Relaxed point defects in Lu2O3 (Ia-3)

Each is one defect in a periodic cell, named by the atoms that it adds and removes. Nearby atoms may have rearranged, and its site needn't be the most stable one. Unless it was free, the lattice is the bulk crystal's, which may come from another functional.

One interstitial O atom (Lu32O49), relaxed in r2SCAN with the lattice free:
81
Lattice="-10.3614 0.0288 0.0134 0.0288 -10.3977 0.0321 -0.0135 -0.032 10.3877" pbc="T T T"
Lu -7.741 -7.451 0.043
Lu -2.567 -2.948 0.034
Lu -5.185 0.002 0.012
Lu -2.573 -8.164 0.059
Lu -10.319 -5.175 0.059
Lu -5.171 -5.185 0.063
O -8.86 -3.83 1.049
O -1.457 -1.359 1.015
O -6.62 -9.044 1.056
O -3.679 -6.54 1.061
O -0.979 -8.95 1.38
O -9.316 -6.664 1.388
O -4.145 -3.723 1.393
O -6.193 -1.471 1.356
O -3.817 -9.373 1.507
O -6.494 -6.217 1.513
O -1.317 -4.185 1.513
O -9.012 -1.004 1.472
Lu -5.15 -7.79 2.298
Lu -10.344 -2.58 2.311
Lu -2.213 -10.386 2.617
Lu -8.072 -5.184 2.615
Lu -7.43 0.001 2.603
Lu -2.892 -5.185 2.656
Lu -10.327 -7.807 2.964
Lu -5.195 -2.604 2.955
O -3.871 -0.976 3.704
O -8.986 -9.381 3.761
O -1.293 -6.253 3.76
O -6.501 -4.191 3.77
O -1.01 -1.395 3.791
O -6.164 -8.921 3.881
O -4.135 -6.658 3.895
O -9.295 -3.749 3.866
O -1.446 -9.04 4.216
O -8.809 -6.577 4.174
O -3.721 -3.819 4.201
O -6.672 -1.354 4.192
Lu -2.658 -2.139 5.142
Lu -5.183 -10.387 5.238
Lu 0.019 -10.412 5.223
Lu -7.732 -8.159 5.231
Lu -2.569 -7.458 5.235
Lu -10.209 -5.325 5.218
Lu -5.152 -5.186 5.246
Lu -7.77 -2.944 5.238
O -1.037 -3.55 5.483
O -3.699 -9.05 6.244
O -6.638 -6.555 6.25
O -8.917 -1.356 6.225
O -9.334 -8.903 6.585
O -1.003 -6.625 6.612
O -6.19 -3.741 6.585
O -1.99 -3.704 6.602
O -4.235 -1.435 6.562
O -6.524 -9.394 6.704
O -3.838 -6.261 6.728
O -9.018 -4.206 6.739
O -1.368 -0.973 6.656
Lu -0.057 -2.632 7.44
Lu -5.183 -7.82 7.494
Lu -2.931 -10.41 7.829
Lu -7.415 -5.212 7.843
Lu -8.134 -0.019 7.799
Lu -2.31 -5.35 7.979
Lu -10.338 -7.815 8.195
Lu -5.172 -2.616 8.162
O -6.544 -1.036 8.922
O -1.337 -9.413 8.963
O -8.998 -6.238 8.969
O -3.85 -4.223 8.987
O -9.382 -1.49 9.031
O -4.167 -8.949 9.082
O -6.178 -6.689 9.087
O -0.994 -3.804 9.093
O -8.882 -9.068 9.413
O -6.64 -3.863 9.416
O -3.713 -1.382 9.393
O -1.433 -6.631 9.473
Lu -7.79 -2.272 10.392
Lu -0.019 -0.058 10.38
